Relaxed structures: AlAs/InP on In0.25Ga0.75As(110)

Each layer is strained to the substrate's lattice, and an alloy is one quasirandom cell.

A superlattice of the two layers (Al8As8In8P8), relaxed in r2SCAN:
32
Lattice="4.0729 0 0 0 5.76 0 0 0 32.7882" pbc="T T T"
Al 0 0.056 0.982
As 2.036 4.43 1.046
As 0 1.532 2.961
Al 2.036 2.946 2.996
Al 0 0.069 4.951
As 2.036 4.41 4.974
As 0 1.529 6.938
Al 2.036 2.949 6.955
Al 0 0.069 8.923
As 2.036 4.409 8.94
As 0 1.53 10.904
Al 2.036 2.949 10.927
Al 0 0.066 12.882
As 2.036 4.412 12.917
As 0 1.55 14.832
Al 2.036 2.936 14.896
P 2.036 4.209 16.876
In 0 5.714 16.924
P 0 1.336 19.049
In 2.036 2.822 19.016
P 2.036 4.216 21.141
In 0 5.7 21.166
P 0 1.339 23.282
In 2.036 2.822 23.264
P 2.036 4.219 25.384
In 0 5.702 25.402
P 0 1.336 27.524
In 2.037 2.821 27.501
P 2.037 4.216 29.617
In 0 5.702 29.65
In 2.037 2.834 31.742
P 0 1.329 31.79
